Relaxed surfaces of CrAlO3 (R3c)

Miller indices refer to the conventional cell with roughly a = 4.9 Å, c = 13.3 Å. A slab's termination, or an adsorbate's site, needn't be the most stable one. Unless it was free, the lattice is the bulk crystal's, which may come from another functional.

A (01-12) slab (6 Al, 6 Cr and 18 O atoms, net moment 18 μB), relaxed in r2SCAN+U with the first 10 atoms held:
30
Lattice="4.8903 0 0 0 5.2383 0 0 0 23.576" pbc="T T F"
O 3.26 1.162 10.707
O 4.075 3.781 10.707
Al 0 1.991 11.034
Al 2.445 4.61 11.034
O 0.964 0.54 11.679
O 1.482 3.159 11.679
Cr 2.445 1.616 12.47
Cr 0 4.235 12.47
O 4.224 2.398 12.869
O 3.111 5.017 12.869
O 1.6 0.71 7.159
O 0.845 3.329 7.159
Al 0.142 1.662 7.574
Al 2.303 4.281 7.574
O 3.916 0.197 7.983
O 3.419 2.816 7.983
Cr 2.467 1.27 8.861
Cr 4.868 3.889 8.861
O 0.668 2.045 9.323
O 1.777 4.664 9.323
O 1.626 1.521 14.235
O 0.819 4.141 14.235
Al 4.857 2.314 14.638
Al 2.479 4.933 14.638
O 3.926 0.861 15.266
O 3.41 3.48 15.266
Cr 2.346 1.933 15.97
Cr 0.1 4.552 15.97
O 1.748 0.149 16.353
O 0.697 2.768 16.353

A (11-20) slab (10 Al, 10 Cr and 30 O atoms, net moment 30 μB), relaxed in r2SCAN+U:
50
Lattice="5.2383 0 0 0.6728 7.1345 0 0 0 25.9877" pbc="T T F"
O 0.189 1.691 7.214
O 3.745 4.303 7.37
O 2.424 6.438 7.509
Al 1.491 0.988 8.146
Cr 4.046 2.534 8.055
Cr 4.2 6.043 8.123
Al 2.128 4.667 8.216
O 2.053 2.885 8.698
O 3.407 0.748 8.848
O 0.575 5.252 9.048
O 3.203 5.303 9.65
O 0.786 0.725 9.796
O 4.656 2.889 9.884
Al 4.234 1.059 10.507
Cr 1.276 2.498 10.524
Al 4.639 4.616 10.571
Cr 1.61 6.072 10.574
O 5.016 6.461 11.215
O 1.168 4.299 11.362
O 2.812 1.703 11.501
O 0.201 1.723 12.032
O 3.785 4.3 12.187
O 2.393 6.463 12.337
Al 1.649 1.065 12.982
Cr 3.9 2.495 12.987
Al 1.985 4.633 13.006
Cr 4.236 6.063 13.001
O 2.057 2.896 13.651
O 3.449 0.732 13.801
O 0.537 5.29 13.955
O 3.148 5.27 14.487
O 0.832 0.732 14.626
O 4.68 2.894 14.772
Al 4.303 1.049 15.417
Cr 1.274 2.505 15.414
Al 4.571 4.626 15.481
Cr 1.613 6.065 15.464
O 4.993 6.456 16.104
O 1.122 4.293 16.192
O 2.866 1.736 16.338
O 0.239 1.685 16.94
O 3.744 4.315 17.14
O 2.39 6.453 17.29
Al 1.792 1.099 17.772
Al 1.828 4.555 17.842
Cr 3.864 2.476 17.865
Cr 4.382 6.101 17.933
O 2.087 2.87 18.479
O 3.408 0.735 18.618
O 0.526 5.258 18.774

A (0001) slab (6 Al, 6 Cr and 18 O atoms, net moment 18 μB), relaxed in r2SCAN+U with the first 12 atoms held:
30
Lattice="4.8903 0 0 -2.4451 4.2351 0 0 0 27.0576" pbc="T T F"
Al 0 0 11.093
Cr 0 2.823 11.552
O 3.409 0.086 12.425
O 0.815 1.24 12.425
O 3.111 2.909 12.425
Al 2.445 1.412 13.299
Cr 0 0 13.758
O 1.779 0.086 14.631
O 3.927 1.498 14.631
O 1.63 2.652 14.631
Al 0 2.823 15.505
Cr 2.445 1.412 15.964
Cr 0 0 7.548
O 3.146 0.003 8.004
O 0.875 1.509 8.004
O 3.314 2.723 8.004
Al 0 2.823 8.954
Cr 2.445 1.412 9.214
O -0.694 1.491 10.192
O 1.501 2.889 10.192
O -0.807 4.091 10.192
O 0.687 1.472 16.84
O -1.514 2.904 16.84
O 0.827 4.094 16.84
Al 0 0 17.913
Cr 0 2.823 18.123
O 1.516 0.004 19.041
O 4.128 1.311 19.041
O 1.691 2.92 19.041
Al 2.445 1.412 19.176

A (11-23) slab (10 Al, 10 Cr and 30 O atoms, net moment 30 μB), relaxed in r2SCAN+U with the first 16 atoms held:
50
Lattice="5.2383 0 0 2.2827 8.1568 0 0 0 24.7509" pbc="T T F"
O 5.017 3.172 10.415
O 4.117 0.224 10.545
Al 2.327 0.815 11.195
Cr 4.235 6.144 11.417
O 2.398 6.569 12.067
O 0.876 1.399 12.197
Al 4.946 3.014 12.264
O 1.498 3.89 12.327
O 3.495 1.865 12.423
Cr 4.572 0.186 12.487
O 5.017 7.57 12.554
O 4.117 4.622 12.683
Al 2.327 5.213 13.334
Cr 1.953 2.385 13.556
O 5.353 2.81 14.206
O 6.114 5.797 14.335
Cr 6.407 5.669 7.512
O 4.654 5.951 7.821
O 3.019 0.802 7.896
O 0.614 1.306 8.117
O 3.667 3.25 8.067
Al 2.055 2.369 8.194
Cr 3.869 7.799 8.241
O 6.348 3.991 8.327
O 2.105 6.893 8.348
Al 4.489 4.497 9.058
Cr 4.262 1.695 9.156
O 2.406 2.197 10.003
O 3.13 5.154 10.095
Al 1.982 6.782 10.197
O 3.767 7.66 10.172
O 5.768 5.624 10.285
Cr 1.581 3.957 10.385
Al 5.015 7.423 14.38
O 4.48 0.152 14.477
O 3.544 6.291 14.533
O 2.734 3.834 14.63
Cr 4.56 4.576 14.576
O 1.927 0.854 14.771
Al 5.205 1.6 15.706
Cr 2.093 6.888 15.701
Al 2.713 3.616 16.455
O 5.431 7.22 16.45
Cr 2.253 0.877 16.646
O 3.728 2.075 16.575
O 4.34 4.51 16.554
O 1.288 2.525 16.686
O 0.495 0.105 16.761
O 1.939 5.217 17.023
Al 5.523 5.582 16.998
